Relaxed point defects in TeO3 (P21/m)

Each is one defect in a periodic cell, named by the atoms that it adds and removes. Nearby atoms may have rearranged, and its site needn't be the most stable one. Unless it was free, the lattice is the bulk crystal's, which may come from another functional.

One O vacancy (O83Te28, charge +2), loosely relaxed in r2SCAN:
111
Lattice="7.174 -7.2608 -0.0892 7.174 7.2608 -0.0892 3.4216 0 13.3477" pbc="T T T"
Te 7.211 -3.621 -0.082
O 6.573 1.813 0.021
O 6.713 -5.516 0.205
O 13.075 -0.503 1.136
O 8.586 0.403 1.145
O 8.609 3.317 1.124
O 8.625 -4.031 1.156
O 5.906 -3.206 1.246
O 5.888 -0.458 1.247
O 5.865 4.08 1.224
O 10.777 -0.415 2.427
O 12.269 1.812 2.395
O 10.784 4.055 2.436
O 10.776 -3.207 2.456
O 3.588 -0.397 2.491
O 5.111 1.822 2.486
O 8.462 -1.802 2.642
O 8.502 5.524 2.621
Te 12.568 0.009 2.92
Te 5.415 -3.631 3.038
Te 8.984 -3.604 2.984
Te 5.442 0.022 3.033
Te 8.99 0.013 2.973
Te 5.408 3.638 3.025
Te 9.005 3.626 2.966
O 14.474 0.532 3.122
O 9.577 -5.463 3.186
Te 1.921 -0.028 3.292
O 9.541 1.823 3.257
O 7.216 -4.052 3.531
O 12.904 -1.788 3.466
O 7.219 0.459 3.526
O 7.22 3.237 3.486
O 5.662 -1.802 3.572
O 12.145 0.469 4.7
O 12.054 3.203 4.717
O 9.427 -3.226 4.794
O 9.423 -0.425 4.782
O 4.859 0.435 4.805
O 4.904 3.197 4.801
O 9.397 4.084 4.781
O 2.317 -0.507 5.006
O 8.607 -5.467 6.034
O 14.288 -0.41 6.005
O 8.552 1.815 6.043
O 7.094 -3.198 6.147
O 7.083 -0.454 6.147
O 7.089 4.087 6.148
O 11.964 -1.811 6.18
O 4.772 -1.814 6.298
Te 12.483 -0.002 6.535
Te 5.304 -3.631 6.629
Te 8.894 -3.633 6.592
Te 5.301 -0.004 6.634
Te 8.889 0 6.581
Te 16.062 0 6.572
Te 5.306 3.631 6.626
Te 8.887 3.625 6.583
O 13.012 1.813 6.864
O 10.698 -4.077 7.017
O 10.696 0.456 6.988
O 5.825 1.81 6.955
O 10.69 3.187 7.004
O 9.232 -1.817 7.102
O 3.516 0.426 7.183
O 9.199 5.442 7.16
O 12.886 -0.451 8.341
O 15.487 0.486 8.286
O 8.383 -4.077 8.379
O 5.726 -3.197 8.442
O 12.888 -3.208 8.357
O 8.352 0.416 8.374
O 8.369 3.171 8.364
O 5.69 -0.45 8.456
O 10.543 -0.448 9.631
O 12.045 1.816 9.582
O 10.563 4.061 9.642
O 10.563 -3.211 9.687
O 4.877 1.798 9.72
O 8.216 5.437 9.849
O 8.238 -1.831 9.921
O 3.345 -0.475 9.915
Te 12.371 -3.627 10.14
Te 12.324 -0.006 10.115
Te 15.871 -0.007 10.057
Te 12.361 3.626 10.124
Te 8.781 -3.643 10.203
Te 5.191 -0.015 10.229
Te 8.772 -0.011 10.193
Te 8.785 3.622 10.17
O 9.285 1.807 10.54
O 9.271 -5.484 10.552
O 14.113 0.439 10.581
O 6.99 -4.053 10.721
O 12.664 -1.813 10.67
O 6.982 0.409 10.745
O 6.999 3.215 10.721
O 5.491 -1.817 10.774
O 11.905 -4.103 11.94
O 16.058 -0.385 11.937
O 11.873 0.455 11.912
O 11.894 3.203 11.933
O 9.181 -0.409 12.023
O 9.193 4.055 12.002
O 9.171 -3.339 12.063
O 4.685 0.44 12.093
Te 17.535 -0.055 12.976
O 11.166 5.497 13.143
O 11.204 -1.815 13.158
Te 10.598 0 13.249
Te 10.581 3.612 13.247

One O vacancy (O83Te28, charge +1, atomic moments summing to 0.8 μB), loosely relaxed in r2SCAN:
111
Lattice="7.174 -7.2608 -0.0892 7.174 7.2608 -0.0892 3.4216 0 13.3477" pbc="T T T"
Te 7.188 -3.617 -0.086
O 6.572 1.804 0.006
O 6.633 -5.447 0.124
O 12.963 -0.464 1.131
O 8.596 3.253 1.141
O 8.602 -4.041 1.156
O 5.89 -3.175 1.25
O 5.887 -0.449 1.243
O 8.582 0.394 1.151
O 5.876 4.074 1.235
O 10.742 -0.427 2.448
O 12.234 1.819 2.406
O 10.764 4.055 2.447
O 10.763 -3.209 2.453
O 3.586 -0.402 2.486
O 5.09 1.821 2.489
O 8.436 -1.806 2.65
O 8.47 5.478 2.626
Te 12.533 0.002 2.925
Te 5.397 -3.631 3.032
Te 8.971 -3.609 2.982
Te 5.418 0.016 3.029
Te 8.968 0.008 2.983
Te 5.397 3.637 3.029
Te 8.986 3.614 2.973
O 9.539 -5.448 3.227
Te 1.864 -0.023 3.204
O 14.398 0.504 3.209
O 9.522 1.813 3.281
O 7.198 -4.058 3.519
O 12.873 -1.799 3.479
O 7.199 0.456 3.524
O 7.201 3.22 3.503
O 5.654 -1.804 3.575
O 12.1 0.456 4.712
O 12.051 3.203 4.721
O 9.41 -3.213 4.794
O 9.405 -0.431 4.79
O 4.857 0.431 4.805
O 4.886 3.196 4.807
O 9.391 4.076 4.786
O 2.262 -0.469 4.948
O 8.582 -5.457 6.044
O 14.274 -0.415 6.017
O 8.551 1.815 6.049
O 7.089 -3.192 6.145
O 7.082 -0.449 6.145
O 7.085 4.086 6.15
O 11.954 -1.811 6.197
O 4.769 -1.814 6.301
Te 12.478 0 6.539
Te 16.058 0.003 6.546
Te 5.301 -3.63 6.628
Te 8.889 -3.63 6.589
Te 5.299 -0.002 6.629
Te 8.886 0 6.582
Te 5.301 3.632 6.627
Te 8.885 3.628 6.582
O 5.825 1.813 6.95
O 13.007 1.814 6.863
O 10.692 -4.074 7.018
O 10.692 0.452 7.002
O 10.688 3.187 7.009
O 9.224 -1.815 7.108
O 3.514 0.438 7.142
O 9.207 5.446 7.134
O 12.901 -0.445 8.346
O 15.517 0.456 8.295
O 8.382 -4.071 8.375
O 5.724 -3.199 8.441
O 12.891 -3.2 8.354
O 5.708 -0.441 8.446
O 8.369 0.426 8.37
O 8.372 3.19 8.368
O 10.573 -0.442 9.645
O 12.086 1.809 9.585
O 10.575 -3.199 9.677
O 4.91 1.808 9.697
O 10.576 4.057 9.651
O 3.386 -0.452 9.82
O 8.257 -1.823 9.899
O 8.249 5.442 9.878
Te 12.379 -3.63 10.137
Te 12.365 -0.007 10.128
Te 15.938 -0.006 10.087
Te 12.375 3.625 10.131
Te 8.794 -3.635 10.195
Te 5.211 -0.01 10.227
Te 8.795 -0.009 10.185
Te 8.797 3.625 10.18
O 9.303 -5.462 10.532
O 9.31 1.808 10.522
O 14.163 0.416 10.618
O 7.007 -4.052 10.714
O 12.685 -1.817 10.672
O 7.012 0.407 10.726
O 7.009 3.216 10.718
O 5.511 -1.822 10.763
O 11.896 -4.089 11.932
O 16.246 -0.377 11.941
O 11.896 0.444 11.923
O 11.905 3.18 11.926
O 9.17 -3.287 12.041
O 9.192 -0.403 12.018
O 9.188 4.024 12.012
O 4.735 0.434 12.053
Te 17.666 -0.034 13.1
O 11.186 5.435 13.147
O 11.207 -1.816 13.162
Te 10.592 3.604 13.249
Te 10.602 -0.004 13.251

One Te vacancy (O84Te27, charge -6), loosely relaxed in r2SCAN:
111
Lattice="7.174 -7.2608 -0.0892 7.174 7.2608 -0.0892 3.4216 0 13.3477" pbc="T T T"
Te 7.13 -3.715 -0.08
Te 7.175 -0.001 -0.09
O 6.589 -5.397 0.04
O 6.64 1.831 0.009
O 8.608 0.337 1.141
O 8.662 -3.906 1.155
O 13.03 -0.468 1.165
O 8.603 3.138 1.197
O 5.88 -3.049 1.298
O 5.872 -0.382 1.263
O 1.494 0.454 1.299
O 5.843 3.994 1.267
O 10.776 -3.197 2.515
O 10.732 -0.41 2.498
O 12.231 1.854 2.456
O 10.762 4.06 2.494
O 5.079 1.808 2.575
O 8.432 -1.814 2.73
O 3.642 -0.445 2.663
O 8.448 5.411 2.731
Te 12.645 -0.032 2.833
Te 5.405 -3.626 3.021
Te 8.986 -3.645 2.981
Te 8.988 0 2.984
Te 1.767 0.056 2.999
Te 8.966 3.629 2.976
Te 5.404 -0.008 3.079
Te 5.416 3.64 3.051
O 9.501 1.814 3.329
O 9.531 -5.391 3.445
O 7.201 -4.074 3.511
O 7.211 0.439 3.521
O 12.839 -1.86 3.594
O 5.718 -1.823 3.643
O 14.367 0.413 3.562
O 7.2 3.157 3.55
O 12.046 0.403 4.674
O 12.057 3.216 4.74
O 9.38 -3.156 4.823
O 9.38 -0.433 4.821
O 4.879 3.163 4.842
O 9.409 4.034 4.817
O 2.222 -0.399 4.886
O 4.939 0.428 4.88
O 8.552 1.811 6.046
O 8.528 -5.434 6.083
O 7.08 -3.173 6.147
O 14.256 -0.485 6.089
O 7.085 4.075 6.147
O 11.915 -1.829 6.207
O 7.082 -0.454 6.182
O 4.77 -1.81 6.342
Te 12.467 -0.005 6.468
Te 5.299 -3.631 6.629
Te 8.884 -3.626 6.583
Te 8.885 -0.001 6.583
Te 5.299 3.629 6.628
Te 8.887 3.625 6.585
Te 1.712 -0.001 6.673
Te 5.304 0.003 6.7
O 13.001 1.808 6.825
O 10.686 -4.076 7.02
O 10.689 0.452 6.985
O 5.856 1.827 6.96
O 10.691 3.172 7.021
O 9.218 -1.812 7.121
O 3.514 0.484 7.078
O 9.242 5.433 7.084
O 12.891 -3.164 8.325
O 12.832 -0.43 8.287
O 8.391 0.431 8.346
O 15.548 0.398 8.281
O 8.39 3.154 8.345
O 8.361 -4.035 8.351
O 5.714 -3.218 8.428
O 5.726 -0.405 8.493
O 12.053 1.821 9.525
O 10.57 -3.158 9.617
O 3.404 -0.414 9.605
O 10.56 -0.44 9.646
O 4.932 1.857 9.573
O 10.57 4.072 9.657
O 8.24 5.389 9.723
O 8.27 -1.816 9.838
Te 12.354 -3.642 10.116
Te 12.367 0.006 10.088
Te 12.365 3.624 10.146
Te 8.805 -3.631 10.192
Te 16.004 -0.058 10.167
Te 8.782 -0.001 10.183
Te 8.784 3.643 10.186
Te 5.126 0.03 10.333
O 9.323 -5.413 10.436
O 9.338 1.812 10.437
O 14.129 0.443 10.505
O 12.692 -1.81 10.592
O 7.008 -4.062 10.673
O 5.541 -1.856 10.712
O 7.039 0.408 10.668
O 6.994 3.195 10.652
O 11.928 -3.996 11.901
O 16.277 -0.455 11.868
O 11.899 0.38 11.904
O 11.891 3.047 11.87
O 9.168 -3.139 11.97
O 9.163 -0.339 12.026
O 4.741 0.466 12.003
O 9.109 3.904 12.012
O 11.182 5.395 13.128
O 11.131 -1.832 13.159
Te 10.641 3.713 13.247

One Te vacancy (O84Te27, charge -5, atomic moments summing to 0.8 μB), loosely relaxed in r2SCAN:
111
Lattice="7.174 -7.2608 -0.0892 7.174 7.2608 -0.0892 3.4216 0 13.3477" pbc="T T T"
Te 7.151 -3.711 -0.077
Te 7.175 -0.001 -0.09
O 6.663 -5.444 0.047
O 6.631 1.831 0.012
O 8.599 0.352 1.143
O 8.656 -3.924 1.16
O 13.023 -0.449 1.162
O 8.604 3.194 1.173
O 5.889 -3.08 1.288
O 5.867 -0.392 1.259
O 1.433 0.413 1.273
O 5.838 4.006 1.262
O 12.232 1.855 2.449
O 10.769 -3.194 2.509
O 10.723 -0.406 2.496
O 10.761 4.063 2.483
O 3.62 -0.432 2.637
O 5.072 1.812 2.56
O 8.427 -1.81 2.718
O 8.45 5.423 2.713
Te 12.628 -0.027 2.839
Te 5.4 -3.626 3.024
Te 8.981 -3.634 2.988
Te 8.978 0.005 2.985
Te 1.757 0.052 3.01
Te 5.409 3.642 3.049
Te 8.965 3.637 2.972
Te 5.392 -0.002 3.07
O 9.495 1.822 3.308
O 9.522 -5.397 3.404
O 7.198 -4.063 3.518
O 7.201 0.441 3.519
O 14.363 0.427 3.545
O 7.199 3.164 3.533
O 12.84 -1.854 3.581
O 5.7 -1.816 3.625
O 12.046 0.407 4.678
O 12.052 3.218 4.738
O 9.386 -3.163 4.822
O 9.378 -0.43 4.817
O 4.879 3.165 4.837
O 9.405 4.043 4.809
O 2.219 -0.4 4.883
O 4.925 0.428 4.87
O 8.554 1.812 6.045
O 8.534 -5.435 6.079
O 7.082 -3.175 6.149
O 14.257 -0.479 6.084
O 7.084 4.074 6.144
O 11.919 -1.827 6.208
O 7.081 -0.451 6.177
O 4.77 -1.811 6.338
Te 12.468 -0.004 6.475
Te 5.298 -3.631 6.628
Te 8.885 -3.627 6.587
Te 8.885 -0.001 6.584
Te 5.299 3.63 6.628
Te 8.886 3.626 6.58
Te 1.712 -0.001 6.673
Te 5.303 0.003 6.693
O 13 1.809 6.83
O 10.687 -4.076 7.023
O 10.689 0.45 6.99
O 5.852 1.826 6.959
O 10.689 3.173 7.018
O 9.217 -1.813 7.123
O 3.513 0.478 7.084
O 9.237 5.434 7.088
O 12.892 -3.167 8.33
O 12.846 -0.43 8.298
O 15.552 0.398 8.284
O 8.385 3.161 8.345
O 8.366 -4.044 8.358
O 5.718 -3.219 8.429
O 8.392 0.428 8.351
O 5.725 -0.408 8.489
O 12.071 1.815 9.542
O 10.572 -3.166 9.635
O 3.408 -0.429 9.622
O 10.57 -0.443 9.649
O 4.931 1.852 9.586
O 10.573 4.061 9.649
O 8.249 5.395 9.763
O 8.275 -1.824 9.86
Te 12.362 -3.644 10.118
Te 12.378 0.001 10.097
Te 12.37 3.624 10.144
Te 8.806 -3.639 10.195
Te 16.014 -0.054 10.157
Te 8.792 -0.007 10.183
Te 8.79 3.632 10.179
Te 5.143 0.025 10.328
O 9.344 1.808 10.449
O 9.322 -5.425 10.454
O 14.151 0.43 10.53
O 12.699 -1.814 10.607
O 7.01 -4.066 10.684
O 5.539 -1.857 10.719
O 7.048 0.404 10.672
O 7.002 3.192 10.657
O 11.933 -4.008 11.905
O 16.337 -0.415 11.894
O 11.904 0.39 11.908
O 11.882 3.078 11.879
O 9.166 -3.197 11.995
O 9.172 -0.354 12.025
O 4.748 0.447 12.006
O 9.115 3.922 12.007
O 11.108 5.44 13.12
O 11.14 -1.833 13.156
Te 10.62 3.708 13.245

One interstitial Te atom (O84Te29, charge +6), loosely relaxed in r2SCAN:
113
Lattice="7.174 -7.2608 -0.0892 7.174 7.2608 -0.0892 3.4216 0 13.3477" pbc="T T T"
Te 14.326 -0.002 -0.174
Te 7.153 -3.632 -0.084
O 6.557 -5.447 0.035
O 6.609 1.814 0.012
O 8.537 -4.022 1.198
O 13.062 -0.484 1.19
O 5.886 -0.445 1.199
O 8.549 0.423 1.196
O 8.549 3.205 1.199
O 5.885 4.073 1.2
O 5.888 -3.148 1.278
O 1.363 0.39 1.286
O 10.675 -3.173 2.444
O 10.801 -0.442 2.429
O 12.232 1.816 2.415
O 10.801 4.072 2.428
O 3.502 -0.458 2.533
O 5.05 1.815 2.527
O 8.394 -1.785 2.716
O 8.395 5.416 2.718
Te 5.272 -0.065 2.885
Te 9.066 -0.021 2.94
Te 12.585 0.017 2.94
Te 5.272 3.695 2.887
Te 9.066 3.652 2.941
Te 5.411 -3.647 3.029
Te 8.904 -3.649 3.006
Te 1.731 0.019 3.095
O 9.506 -5.445 3.291
O 9.471 1.815 3.388
O 12.821 -1.857 3.514
O 14.34 0.431 3.525
O 7.165 -4.061 3.615
O 5.648 -1.772 3.603
O 7.158 0.537 3.556
O 7.159 3.093 3.557
O 12.011 0.422 4.72
O 12.011 3.207 4.72
O 9.446 -3.235 4.816
O 9.347 -0.468 4.804
O 5.065 0.562 4.831
O 5.064 3.067 4.832
O 9.35 4.095 4.805
O 2.274 -0.396 4.904
Te 6.72 1.816 5.053
O 8.48 1.813 5.924
O 8.48 -5.447 5.989
O 14.235 -0.567 6.049
O 7.032 -0.173 6.048
O 7.033 3.801 6.048
O 7.061 -3.065 6.14
O 11.861 -1.769 6.13
O 4.687 -1.864 6.219
Te 12.495 0.044 6.525
Te 15.99 0.04 6.485
Te 12.495 3.584 6.525
Te 8.816 -3.673 6.576
Te 8.971 -0.125 6.63
Te 8.971 3.753 6.631
Te 12.335 -3.457 6.698
Te 5.16 -0.176 6.788
O 5.828 1.813 6.828
O 13.087 1.814 6.839
O 10.652 -4.14 7.018
O 10.692 0.513 6.989
O 10.692 3.115 6.99
O 9.242 -1.883 7.14
O 3.478 0.508 7.107
O 9.243 5.511 7.139
O 12.863 -0.472 8.302
O 8.363 0.431 8.308
O 15.534 0.451 8.261
O 8.364 3.196 8.309
O 8.36 -4.084 8.351
O 5.689 -3.163 8.392
O 12.957 -3.175 8.394
O 5.783 -0.46 8.483
O 12.113 1.812 9.545
O 10.61 -3.217 9.643
O 10.588 -0.434 9.629
O 10.589 4.058 9.63
O 3.436 -0.419 9.732
O 4.972 1.812 9.672
O 8.281 -1.818 9.842
O 8.28 5.443 9.842
Te 12.393 -0.001 10.119
Te 15.989 -0.004 10.101
Te 12.394 3.625 10.119
Te 8.815 -3.632 10.191
Te 12.383 -3.637 10.228
Te 8.816 -0.014 10.19
Te 8.816 3.64 10.191
Te 5.208 -0.001 10.317
O 9.342 -5.448 10.498
O 9.329 1.813 10.451
O 14.197 0.416 10.581
O 7.024 -4.052 10.672
O 12.707 -1.812 10.671
O 7.031 0.417 10.696
O 7.032 3.207 10.697
O 5.533 -1.825 10.761
O 16.363 -0.41 11.931
O 11.954 0.459 11.92
O 11.954 3.166 11.922
O 11.928 -4.094 11.993
O 9.192 -3.224 12.02
O 9.198 -0.388 12.014
O 9.2 4.015 12.014
O 4.753 0.457 12.082
O 11.209 -1.812 13.199
Te 10.638 0.003 13.191
Te 10.638 3.625 13.193
O 11.208 5.44 13.201

One interstitial Te atom (O84Te29, charge +4), loosely relaxed in r2SCAN:
113
Lattice="7.174 -7.2608 -0.0892 7.174 7.2608 -0.0892 3.4216 0 13.3477" pbc="T T T"
O 6.582 -5.474 0.105
O 6.582 1.85 0.105
Te 9.683 -1.81 0.836
O 8.739 -3.759 1.101
O 13.027 -0.457 1.147
O 8.739 0.134 1.1
O 8.563 3.193 1.177
O 5.852 4.094 1.236
O 5.955 -3.168 1.25
O 5.958 -0.459 1.251
O 1.388 0.444 1.268
O 10.722 -3.198 2.403
O 10.72 -0.428 2.403
O 12.252 1.812 2.377
O 10.77 4.082 2.398
O 8.642 -1.813 2.533
O 3.595 -0.447 2.486
O 5.078 1.824 2.465
O 8.414 5.448 2.603
Te 12.642 0.02 2.948
Te 5.367 -3.629 3.023
Te 5.366 0.004 3.021
Te 5.468 3.616 3.037
Te 8.991 3.685 2.976
Te 8.987 -3.786 3.123
Te 1.816 -0.049 3.066
Te 8.985 0.16 3.125
O 9.616 -5.509 3.269
O 9.615 1.882 3.267
O 7.203 -4.129 3.449
O 14.409 0.453 3.442
O 5.771 -1.813 3.522
O 12.814 -1.812 3.477
O 7.201 0.503 3.451
O 7.236 3.183 3.529
O 12.012 0.428 4.68
O 12.066 3.197 4.699
O 9.394 -3.151 4.81
O 9.394 -0.478 4.811
O 4.892 0.436 4.788
O 4.839 3.206 4.768
O 9.416 4.082 4.777
O 2.242 -0.449 4.867
O 8.571 -5.436 6.02
O 14.251 -0.44 6.029
O 8.571 1.807 6.02
O 7.087 -3.197 6.123
O 7.087 -0.433 6.123
O 7.077 4.072 6.118
O 11.933 -1.815 6.181
O 4.781 -1.815 6.264
Te 12.469 -3.624 6.527
Te 12.468 -0.005 6.527
Te 16.053 -0.001 6.494
Te 5.295 -3.626 6.633
Te 8.87 -3.638 6.63
Te 5.294 -0.004 6.632
Te 8.868 0.009 6.631
Te 8.879 3.633 6.582
O 12.996 1.811 6.834
O 5.822 1.821 6.923
O 10.681 -4.072 7.01
O 10.68 0.443 7.01
O 10.684 3.181 6.998
O 9.211 -1.814 7.122
O 3.51 0.451 7.089
O 9.212 5.447 7.104
O 12.888 -3.181 8.34
O 12.887 -0.449 8.34
O 15.537 0.443 8.282
O 8.342 -4.094 8.382
O 5.721 -3.194 8.442
O 5.719 -0.435 8.442
O 8.341 0.467 8.383
O 8.364 3.191 8.371
O 12.071 1.815 9.603
O 10.555 -3.195 9.693
O 10.554 -0.433 9.694
O 4.897 1.817 9.692
O 10.566 4.063 9.664
O 3.391 -0.431 9.755
O 8.239 -1.813 9.878
O 8.24 5.447 9.909
Te 12.371 -3.629 10.102
Te 12.371 0.001 10.101
Te 15.961 0 10.097
Te 12.365 3.641 10.134
Te 8.762 -3.63 10.173
Te 5.19 -0.009 10.223
Te 8.761 0.004 10.174
Te 8.788 3.634 10.185
O 9.287 -5.434 10.567
O 14.166 0.4 10.649
O 9.287 1.807 10.568
O 6.991 -4.041 10.732
O 12.653 -1.814 10.7
O 6.99 0.414 10.733
O 6.993 3.233 10.738
O 5.491 -1.814 10.782
O 11.883 3.156 11.935
O 11.921 -4.031 11.969
O 9.138 -3.198 12.029
O 9.138 -0.426 12.03
O 16.348 -0.387 11.955
O 11.921 0.404 11.969
O 4.71 0.478 12.024
O 9.175 4.023 12.043
Te 10.506 -3.714 13.184
O 11.233 -1.812 13.228
Te 10.506 0.09 13.183
Te 10.615 3.666 13.244
O 11.248 5.449 13.202
Te 10.615 7.233 13.245

One interstitial Te atom (O84Te29, charge +5, atomic moments summing to 0.9 μB), loosely relaxed in r2SCAN:
113
Lattice="7.174 -7.2608 -0.0892 7.174 7.2608 -0.0892 3.4216 0 13.3477" pbc="T T T"
Te 14.324 0 -0.173
Te 7.152 -3.634 -0.085
O 6.549 -5.447 0.023
O 6.608 1.814 0.029
O 8.532 -4.039 1.192
O 5.852 -0.453 1.173
O 13.058 -0.471 1.189
O 8.587 0.396 1.156
O 8.586 3.232 1.156
O 5.851 4.081 1.174
O 5.885 -3.162 1.278
O 1.358 0.406 1.28
O 10.677 -3.179 2.426
O 10.786 -0.429 2.433
O 12.208 1.815 2.419
O 10.785 4.057 2.432
O 3.504 -0.454 2.514
O 5.073 1.814 2.569
O 8.401 -1.81 2.703
O 8.401 5.44 2.704
Te 5.284 -0.08 2.884
Te 9.033 -0.034 2.928
Te 12.575 0.02 2.943
Te 5.283 3.708 2.884
Te 9.032 3.664 2.928
Te 5.4 -3.652 3.032
Te 8.909 -3.654 2.997
Te 1.737 0.022 3.086
O 9.512 -5.446 3.287
O 7.151 0.434 3.443
O 9.382 1.815 3.398
O 7.151 3.195 3.444
O 12.804 -1.832 3.502
O 14.339 0.438 3.517
O 7.164 -4.07 3.607
O 5.63 -1.801 3.591
O 12.015 0.426 4.729
O 12.015 3.203 4.729
O 9.442 -3.239 4.809
O 9.328 -0.447 4.803
O 5.054 0.502 4.823
O 5.053 3.127 4.823
O 9.33 4.075 4.803
O 2.27 -0.393 4.898
Te 6.771 1.814 5.055
O 8.492 -5.447 5.993
O 7.071 -3.065 6.143
O 11.877 -1.77 6.15
O 14.245 -0.567 6.054
O 7.058 -0.185 6.078
O 8.599 1.814 6.057
O 7.058 3.813 6.078
O 4.704 -1.863 6.239
Te 12.503 0.039 6.533
Te 16.004 0.032 6.487
Te 12.503 3.59 6.532
Te 8.829 -3.666 6.577
Te 8.988 -0.096 6.643
Te 8.989 3.725 6.643
Te 12.346 -3.481 6.676
Te 5.173 -0.152 6.765
O 5.791 1.814 6.845
O 13.097 1.814 6.842
O 10.649 -4.13 7.02
O 10.719 0.496 7.019
O 10.72 3.133 7.019
O 9.247 -1.872 7.139
O 3.476 0.497 7.109
O 9.248 5.5 7.139
O 12.883 -0.468 8.313
O 8.374 0.419 8.338
O 15.531 0.447 8.26
O 8.375 3.209 8.338
O 8.358 -4.08 8.351
O 5.709 -3.165 8.403
O 12.943 -3.179 8.389
O 5.769 -0.455 8.478
O 12.112 1.813 9.545
O 10.604 -3.218 9.647
O 10.588 -0.437 9.637
O 10.589 4.063 9.638
O 3.429 -0.417 9.738
O 4.97 1.813 9.672
O 8.279 -1.82 9.852
O 8.278 5.446 9.852
Te 12.393 0.001 10.12
Te 15.978 -0.002 10.098
Te 12.393 3.625 10.121
Te 8.807 -3.632 10.188
Te 12.383 -3.637 10.216
Te 8.811 -0.013 10.196
Te 8.813 3.64 10.196
Te 5.209 0 10.306
O 9.339 -5.448 10.495
O 9.328 1.813 10.471
O 14.193 0.419 10.593
O 7.021 -4.053 10.682
O 12.702 -1.812 10.673
O 7.028 0.417 10.704
O 7.028 3.209 10.703
O 5.529 -1.824 10.763
O 16.358 -0.403 11.929
O 11.935 0.459 11.914
O 11.937 3.167 11.916
O 11.922 -4.094 11.985
O 9.186 -3.23 12.018
O 9.196 -0.392 12.015
O 9.198 4.019 12.014
O 4.748 0.457 12.075
O 11.201 -1.819 13.195
Te 10.63 0.001 13.204
Te 10.63 3.627 13.204
O 11.2 5.446 13.195

One interstitial Te atom (O84Te29, charge +3, atomic moments summing to 0.9 μB), loosely relaxed in r2SCAN:
113
Lattice="7.174 -7.2608 -0.0892 7.174 7.2608 -0.0892 3.4216 0 13.3477" pbc="T T T"
O 6.579 -5.485 0.089
O 6.578 1.86 0.089
Te 9.657 -1.811 0.836
O 8.732 -3.759 1.101
O 13.037 -0.458 1.145
O 8.731 0.135 1.102
O 5.941 -3.184 1.247
O 5.943 -0.444 1.247
O 8.566 3.197 1.176
O 5.863 4.095 1.233
O 1.393 0.439 1.266
O 10.738 -3.204 2.412
O 10.736 -0.421 2.412
O 12.255 1.808 2.387
O 10.768 4.083 2.406
O 8.655 -1.812 2.55
O 3.593 -0.449 2.493
O 5.081 1.827 2.475
O 8.41 5.448 2.606
Te 12.641 0.015 2.947
Te 5.369 -3.629 3.027
Te 5.368 0.003 3.025
Te 5.467 3.62 3.036
Te 8.991 3.685 2.977
Te 8.995 -3.792 3.134
Te 1.817 -0.051 3.068
Te 8.993 0.165 3.135
O 9.62 -5.52 3.286
O 9.619 1.892 3.285
O 14.411 0.454 3.439
O 7.202 -4.124 3.456
O 5.772 -1.813 3.528
O 12.837 -1.813 3.486
O 7.201 0.498 3.457
O 7.237 3.18 3.527
O 12.017 0.427 4.688
O 12.059 3.196 4.707
O 9.399 -3.152 4.827
O 9.398 -0.477 4.828
O 4.884 0.436 4.795
O 4.844 3.205 4.776
O 9.41 4.088 4.784
O 2.236 -0.456 4.874
O 8.571 -5.436 6.025
O 14.25 -0.439 6.032
O 8.572 1.808 6.024
O 7.087 -3.197 6.127
O 7.086 -0.432 6.126
O 7.077 4.071 6.121
O 11.931 -1.815 6.186
O 4.778 -1.815 6.268
Te 12.467 -3.626 6.526
Te 12.466 -0.003 6.526
Te 16.052 -0.002 6.494
Te 5.293 -3.627 6.631
Te 8.87 -3.636 6.634
Te 5.292 -0.003 6.629
Te 8.869 0.008 6.635
Te 8.879 3.635 6.582
O 12.996 1.811 6.84
O 5.823 1.82 6.927
O 10.681 -4.072 7.019
O 10.68 0.443 7.019
O 10.683 3.184 7.005
O 9.204 -1.814 7.138
O 3.508 0.449 7.094
O 9.208 5.447 7.112
O 12.889 -3.18 8.336
O 12.889 -0.448 8.337
O 15.536 0.444 8.28
O 8.336 -4.099 8.382
O 5.721 -3.19 8.439
O 5.72 -0.438 8.438
O 8.335 0.472 8.382
O 8.363 3.191 8.368
O 12.072 1.819 9.589
O 10.552 -3.196 9.685
O 3.391 -0.432 9.75
O 10.551 -0.431 9.686
O 4.898 1.814 9.677
O 10.566 4.065 9.66
O 8.235 -1.813 9.872
O 8.242 5.448 9.901
Te 12.37 -3.631 10.098
Te 12.37 0.004 10.097
Te 15.961 0 10.094
Te 12.364 3.639 10.128
Te 8.761 -3.629 10.17
Te 5.19 -0.007 10.217
Te 8.76 0.003 10.171
Te 8.788 3.635 10.182
O 9.288 -5.434 10.559
O 14.168 0.398 10.643
O 9.288 1.808 10.558
O 6.988 -4.041 10.728
O 12.649 -1.814 10.686
O 6.988 0.414 10.728
O 6.995 3.237 10.731
O 5.491 -1.814 10.775
O 16.353 -0.39 11.946
O 11.886 3.158 11.928
O 11.924 -4.029 11.952
O 9.133 -3.202 12.02
O 9.133 -0.422 12.021
O 11.923 0.403 11.952
O 4.712 0.476 12.016
O 9.179 4.025 12.034
Te 10.504 -3.72 13.18
O 11.224 -1.812 13.229
Te 10.504 0.095 13.18
Te 10.617 3.668 13.243
O 11.259 5.449 13.189
Te 10.618 7.229 13.243
